Relaxed crystal structures

SrIrTeO6 (P312), relaxed in r2SCAN:
{"group": "P312", "cell": {"a": 5.256, "c": 5.368}, "sites": [["Sr", "1a", 0, 0, 0], ["Ir", "1d", "1/3", "2/3", 0.5], ["Te", "1f", "2/3", "1/3", 0.5], ["O", "6l", 0.3753, 0.0071, 0.7008]]}

CdNi2TeO6 (R3), relaxed in r2SCAN:
{"group": "R3", "cell": {"a": 5.233, "c": 14.205}, "sites": [["Cd", "3a", 0, 0, 0], ["Ni", "3a", 0, 0, 0.2079], ["Ni", "3a", 0, 0, 0.719], ["Te", "3a", 0, 0, 0.52], ["O", "9b", 0.0143, 0.3363, 0.1214], ["O", "9b", 0.0701, 0.7047, 0.277]]}
